Relaxed structures from a DFT study of the aqueous cleavage of the Ga-O bond of Ga(OH)2(H2O)-OSi(OH)3 (a cluster model of a silicate of Ga) by F⁻; 3 further explicit waters

They can include metastable forms and fragments. Learned potentials proposed many of the starting structures.

The reactants' complex (1 F, 1 Ga, 13 H, 10 O and 1 Si atoms, charge -1, singlet), relaxed in B3LYP-D4 in a continuum of water:
26
pbc="F F F"
O 1.684 -0.974 0.727
Si 0.373 -1.193 1.693
O 0.958 -1.648 3.164
O -0.49 -2.466 1.119
O -0.517 0.145 1.811
Ga -1.166 1.441 0.683
O -1.378 0.926 -1.075
O -2.623 2.232 1.458
O 0.351 2.686 0.742
F 2.334 1.457 0.095
O 1.177 -1.858 -1.917
O -1.571 -1.73 -1.276
O 1.168 0.946 -2.292
H 1.974 -0.039 0.527
H 0.315 -1.849 3.859
H -0.968 -2.299 0.269
H -0.52 1.003 -1.555
H -3.117 2.772 0.824
H 1.251 2.203 0.465
H 0.255 3.476 0.186
H 1.448 -1.663 -0.994
H 0.204 -1.951 -1.85
H -2.416 -2.025 -1.646
H -1.61 -0.731 -1.226
H 1.67 1.176 -1.476
H 1.211 -0.036 -2.315

The products' complex (1 F, 1 Ga, 13 H, 10 O and 1 Si atoms, charge -1, singlet), relaxed in B3LYP-D4 in a continuum of water:
26
pbc="F F F"
O 1.496 -1.272 -3.206
Si 0.512 -0.683 -2.033
O -1.014 -1.161 -2.352
O 1.004 -1.265 -0.577
O 0.72 0.931 -2.121
Ga -2.257 -0.166 1.157
O -2.812 -0.945 -0.433
O -2.25 1.676 0.973
O -0.554 -0.834 1.527
F -3.361 -0.66 2.536
O 1.453 0.973 2.117
O 3.362 -0.421 0.574
O 0.219 2.375 0.048
H 1.422 -2.212 -3.427
H -1.709 -1.075 -1.632
H 0.4 -1.142 0.216
H -3.613 -0.524 -0.783
H -2.346 2.127 1.825
H -0.584 -1.624 2.089
H 0.527 1.481 -1.305
H 2.216 0.55 1.666
H 0.726 0.314 2.011
H 3.814 0.168 -0.048
H 2.582 -0.764 0.076
H -0.711 2.179 0.335
H 0.76 1.974 0.769

An intermediate (1 F, 1 Ga, 13 H, 10 O and 1 Si atoms, charge -1, singlet), relaxed in B3LYP-D4 in a continuum of water:
26
pbc="F F F"
O -0.766 -2.659 0.286
Si -1.156 -1.119 -0.123
O -1.309 -0.173 1.228
O -2.642 -1.201 -0.805
O -0.067 -0.49 -1.135
Ga 1.436 0.557 -1.018
O 1.033 2.351 -0.785
O 2.434 -0.13 0.4
O -1.535 2.442 0.19
F 2.372 0.35 -2.579
O 1.936 -2.797 0.678
O 0.966 0.076 2.658
O -3.34 1.339 -1.567
H 0.205 -2.805 0.428
H -0.506 -0.094 1.811
H -2.986 -0.331 -1.132
H 1.155 2.854 -1.605
H 3.335 0.223 0.448
H -0.626 2.492 -0.202
H -1.512 1.602 0.697
H 2.212 -1.852 0.554
H 2.384 -3.286 -0.029
H 1.143 -0.705 3.203
H 1.594 0.005 1.891
H -2.688 1.838 -1.011
H -3.073 1.512 -2.483

An intermediate (1 F, 1 Ga, 13 H, 10 O and 1 Si atoms, charge -1, singlet), relaxed in B3LYP-D4 in a continuum of water:
26
pbc="F F F"
O 1.803 -1.685 -1.344
Si 0.626 -0.765 -1.99
O 1.334 -0.167 -3.343
O -0.742 -1.589 -2.304
O 0.148 0.44 -0.967
Ga -1.633 0.6 0.452
O -2.519 -0.305 -0.929
O -1.272 2.427 0.28
O -0.548 -0.398 1.628
F -3.111 0.74 1.629
O 1.801 0.786 2.272
O 0.957 -2.529 1.048
O 1.425 2.485 0.116
H 1.569 -2.075 -0.456
H 0.791 0.369 -3.94
H -1.542 -1.201 -1.823
H -3.345 -0.695 -0.608
H -1.817 2.926 0.906
H -1.039 -0.558 2.448
H 0.789 1.156 -0.687
H 2.487 0.122 2.112
H 0.945 0.326 2.056
H 0.343 -1.774 1.273
H 0.388 -3.308 0.97
H 0.469 2.691 0.282
H 1.694 1.979 0.918

A reactant or product on its own (1 Ga, 7 H, 7 O and 1 Si atoms, singlet), relaxed in B3LYP-D4 in a continuum of water:
16
pbc="F F F"
O 2.175 2.097 0.348
Si 1.292 0.785 0.771
O 1.664 0.654 2.36
O 1.77 -0.565 -0.073
O -0.274 0.92 0.463
Ga -1.566 0.011 -0.479
O -2.852 -0.854 0.489
O -2.176 1.03 -1.864
O -0.407 -1.412 -1.295
H 2.099 2.431 -0.558
H 1.258 -0.062 2.871
H 2.695 -0.855 -0.067
H -2.488 -1.242 1.3
H -3.017 0.698 -2.213
H 0.519 -1.312 -0.933
H -0.692 -2.325 -1.12
